Relaxed surfaces of RhPr3Te4 (Cc)

Miller indices refer to the conventional cell with roughly a = 9.7 Å, b = 13.7 Å, c = 8.4 Å, beta = 125.3°. A slab's termination, or an adsorbate's site, needn't be the most stable one. Unless it was free, the lattice is the bulk crystal's, which may come from another functional.

A (021) slab (18 Pr, 6 Rh and 24 Te atoms), relaxed in r2SCAN+rVV10 with the first 19 atoms held:
48
Lattice="9.6597 0 0 0.0148 9.7158 0 0 0 30.1594" pbc="T T F"
Pr 2.448 4.887 12.222
Te 5.597 4.164 12.638
Te 8.987 5.615 12.664
Pr 8.463 2.402 13.431
Pr 6.056 7.309 13.381
Te 5.507 0.839 14.179
Te 8.922 8.935 14.188
Rh 7.289 4.866 14.621
Pr 2.402 0.035 14.65
Te 1.67 3.215 15.053
Te 3.19 6.523 15.146
Rh 4.881 8.509 15.84
Pr 4.824 3.68 15.868
Pr 0.04 6.109 15.87
Te 6.58 6.554 16.596
Te 7.93 3.212 16.673
Pr 7.278 0.047 17.079
Te 4.157 0.774 17.522
Te 0.782 9.039 17.496
Te 2.361 9.506 7.338
Pr 1.385 2.493 8.701
Pr 3.515 7.124 8.868
Te 4.226 3.937 9.146
Te 0.6 5.736 9.192
Rh 2.41 0 9.9
Te 8.065 1.715 10.034
Te 6.452 8.015 10.023
Pr 7.239 4.894 10.054
Pr 4.859 1.175 10.968
Rh 0.059 3.646 11.006
Pr 9.636 8.586 10.957
Te 1.776 1.728 11.817
Te 3.077 8.016 11.867
Pr 1.239 2.437 18.272
Pr 3.717 7.237 18.382
Te 0.756 5.736 18.903
Te 4.26 4.053 19.257
Pr 7.365 4.98 19.503
Rh 2.493 9.715 19.489
Te 6.541 8.085 19.84
Te 7.924 1.716 20.081
Rh 0.165 3.677 20.436
Pr 4.813 0.978 20.678
Pr 9.656 8.599 20.732
Te 3.111 8.002 21.538
Te 1.713 1.706 21.57
Pr 2.205 4.981 21.679
Te 8.878 5.76 22.294

A (021) slab (18 Pr, 6 Rh and 24 Te atoms), relaxed in r2SCAN+rVV10 with the first 19 atoms held:
48
Lattice="9.6597 0 0 0.0148 9.7158 0 0 0 29.7173" pbc="T T F"
Pr 2.448 4.887 12.222
Te 5.597 4.164 12.638
Te 8.987 5.615 12.664
Pr 8.463 2.402 13.431
Pr 6.056 7.309 13.381
Te 5.507 0.839 14.179
Te 8.922 8.935 14.188
Rh 7.289 4.866 14.621
Pr 2.402 0.035 14.65
Te 1.67 3.215 15.053
Te 3.19 6.523 15.146
Rh 4.881 8.509 15.84
Pr 4.824 3.68 15.868
Pr 0.04 6.109 15.87
Te 6.58 6.554 16.596
Te 7.93 3.212 16.673
Pr 7.278 0.047 17.079
Te 4.157 0.774 17.522
Te 0.782 9.039 17.496
Te 4.18 0.598 7.841
Te 0.728 9.048 7.805
Pr 1.446 2.348 8.618
Pr 3.373 7.363 8.676
Te 0.562 5.584 9.221
Te 4.135 4.193 9.31
Rh 2.402 0.005 9.854
Pr 7.231 4.897 10.018
Te 8.067 1.758 10.115
Te 6.379 7.944 10.172
Pr 4.942 1.273 10.813
Pr 9.517 8.492 10.78
Rh 0.095 3.622 11.109
Te 1.796 1.691 11.825
Te 3.016 8.036 11.883
Pr 1.266 2.485 18.238
Pr 3.706 7.268 18.315
Te 4.24 4.034 19.165
Te 0.6 5.883 19.16
Pr 7.301 4.881 19.264
Rh 2.449 0.032 19.505
Te 6.57 7.963 20.022
Te 7.846 1.855 20.293
Rh 0.201 3.657 20.461
Pr 9.655 8.866 20.621
Pr 4.81 0.902 20.675
Pr 2.455 4.885 21.468
Te 1.76 1.757 21.65
Te 2.993 7.991 21.604

A (100) slab (18 Pr, 6 Rh and 24 Te atoms), relaxed in r2SCAN+rVV10 with the first 20 atoms held:
48
Lattice="8.3994 0 0 0 13.7157 0 0 0 27.2123" pbc="T T F"
Te 6.113 3.383 11.517
Te 1.913 10.332 11.517
Te 0.383 5.796 11.737
Te 4.583 7.919 11.737
Te 2.9 0.056 12.318
Te 7.1 13.66 12.318
Pr 0.731 2.574 12.795
Pr 4.93 11.142 12.795
Te 3.229 4.533 13.649
Te 7.428 9.183 13.649
Pr 6.315 5.997 13.82
Pr 2.116 7.719 13.82
Pr 4.893 1.75 14.271
Pr 0.693 11.966 14.271
Rh 7.684 0.854 14.791
Rh 3.485 12.862 14.791
Te 7.544 3.475 15.475
Te 3.344 10.241 15.475
Te 1.814 1.061 15.695
Te 6.014 12.654 15.695
Te 7.07 1.416 7.887
Te 2.87 12.3 7.887
Te 5.615 6.666 8.293
Te 1.416 7.05 8.293
Pr 7.828 4.36 8.969
Pr 3.628 9.355 8.969
Pr 4.785 0.508 9.688
Te 2.013 2.425 9.666
Te 6.213 11.29 9.666
Pr 0.585 13.208 9.688
Pr 3.442 5.229 10.24
Pr 7.642 8.487 10.24
Rh 6.25 6.038 10.921
Rh 2.051 7.677 10.921
Te 4.324 6.552 16.465
Te 0.125 7.164 16.465
Pr 2.163 4.093 16.842
Pr 6.363 9.622 16.842
Pr 7.701 0.94 17.698
Pr 3.501 12.775 17.698
Te 4.709 2.192 17.899
Te 0.509 11.524 17.899
Pr 6.595 4.983 18.072
Pr 2.395 8.733 18.072
Rh 0.829 5.754 18.504
Rh 5.029 7.961 18.504
Te 0.507 3.282 19.549
Te 4.707 10.434 19.549

A (13-1) slab (18 Pr, 6 Rh and 24 Te atoms), relaxed in r2SCAN+rVV10 with the first 20 atoms held:
48
Lattice="8.4165 0 0 0.076 13.6899 0 0 0 27.352" pbc="T T F"
Te 2.423 5.748 11.583
Te 6.658 7.848 11.658
Te 1.006 10.234 11.737
Te 5.23 3.366 11.799
Rh 4.948 5.952 12.516
Rh 3.52 1.678 13.016
Pr 7.777 5.127 13.002
Pr 3.562 8.577 12.983
Pr 6.349 0.846 13.49
Pr 2.158 12.8 13.468
Te 5.215 11.34 13.648
Te 0.995 2.386 13.658
Pr 3.51 4.281 14.518
Pr 7.77 9.434 14.464
Te 1.335 6.903 14.888
Te 5.543 6.949 14.967
Te 8.059 12.602 15.539
Te 3.801 1.012 15.615
Te 6.567 3.398 15.694
Te 2.449 10.22 15.756
Te 7.966 10.199 7.583
Te 3.818 3.496 7.844
Rh 7.695 12.61 8.733
Pr 6.153 1.944 9.18
Rh 6.556 8.569 9.17
Pr 1.841 11.768 9.22
Te 3.791 9.12 9.336
Te 7.972 4.591 9.465
Pr 0.759 7.775 9.542
Pr 4.988 6.007 9.578
Pr 2.173 2.749 10.479
Pr 6.379 11.024 10.535
Te 4.029 0 10.719
Te 8.336 0.331 10.805
Rh 2.183 12.834 16.366
Rh 0.579 8.58 16.912
Pr 0.718 1.616 16.988
Pr 5.085 12.111 16.987
Pr 7.793 6.127 17.493
Pr 3.549 7.429 17.548
Te 2.165 4.385 17.615
Te 6.463 9.332 17.612
Pr 4.806 2.549 18.29
Pr 0.603 11.22 18.402
Te 6.934 0.285 18.926
Te 2.851 13.59 18.956
Te 5.46 5.416 19.387
Te 1.422 8.363 19.535
